Relaxed structures from a DFT study of the gas-phase addition MoOCl3 + H2 → MoH(OH)Cl3

They can include metastable forms and fragments. Learned potentials proposed many of the starting structures.

A free molecule (3 Cl, 2 H, 1 Mo and 1 O atoms, doublet), relaxed in ωB97X-D3(BJ):
7
pbc="F F F"
Mo 0.11 -0.164 0.042
Cl 1.851 -0.151 -1.424
Cl -0.973 -1.263 1.714
Cl 1.4 0.87 1.568
H 0.251 -1.741 -0.391
O -1.19 0.761 -0.798
H -1.449 1.689 -0.712
